Relaxed point defects in NbTa2B6 (R-3m)

Each is one defect in a periodic cell, named by the atoms that it adds and removes. Nearby atoms may have rearranged, and its site needn't be the most stable one. Unless it was free, the lattice is the bulk crystal's, which may come from another functional.

One interstitial H atom (B42HNb7Ta14), relaxed in r2SCAN with the lattice free:
64
Lattice="-7.6796 -2.6604 0.0001 6.1436 -5.3206 -0.0001 9.2154 -1.7734 10.5721" pbc="T T T"
B -0.006 -7.079 1.674
B 3.065 -7.077 1.672
B -1.541 -6.193 1.675
B 1.529 -6.19 1.675
B 4.601 -6.192 1.677
B -1.544 -4.419 1.674
B 1.528 -4.417 1.674
B 4.602 -4.419 1.672
B -3.078 -3.532 1.673
B -0.009 -3.533 1.675
B 3.064 -3.532 1.673
B -0.009 -1.759 1.672
B 3.065 -1.758 1.679
B 1.529 -0.871 1.673
Ta 1.53 -7.964 3.297
Ta -0.007 -5.305 3.296
Ta 3.062 -5.303 3.294
Ta 6.139 -5.304 3.294
Ta -1.543 -2.648 3.294
Ta 1.527 -2.644 3.297
Ta 4.601 -2.646 3.297
B 3.05 -7.087 4.963
B 6.151 -7.087 4.962
B -1.543 -4.429 4.971
B 1.52 -4.413 4.972
B 4.6 -4.401 4.962
B 7.681 -4.413 4.971
B 3.065 -1.758 4.977
B 4.601 -7.996 5.542
B 3.038 -5.29 5.542
B 6.162 -5.29 5.542
B -0.007 -5.305 5.562
B 9.204 -5.308 5.561
B 1.533 -2.647 5.561
B 4.6 -2.64 5.561
H 4.6 -6.192 6.506
Ta 3.064 -7.078 7.233
Ta 6.136 -7.079 7.233
Ta 9.208 -7.079 7.243
Ta 1.53 -4.418 7.241
Ta 4.6 -4.418 7.233
Ta 7.671 -4.42 7.241
Ta 6.135 -1.757 7.241
B 6.138 -8.852 8.865
B 4.601 -7.959 8.858
B 7.675 -7.968 8.868
B 4.6 -6.192 8.938
B 7.669 -6.195 8.868
B 10.743 -6.188 8.868
B 3.07 -5.309 8.858
B 6.13 -5.308 8.858
B 9.204 -5.306 8.868
B 3.068 -3.533 8.868
B 6.135 -3.53 8.865
B 9.207 -3.533 8.865
B 4.601 -2.641 8.868
B 7.672 -2.645 8.861
Nb 7.67 -9.738 10.554
Nb 6.139 -7.08 10.563
Nb 9.208 -7.079 10.554
Nb 12.281 -7.08 10.554
Nb 4.601 -4.416 10.563
Nb 7.674 -4.417 10.554
Nb 10.742 -4.42 10.563
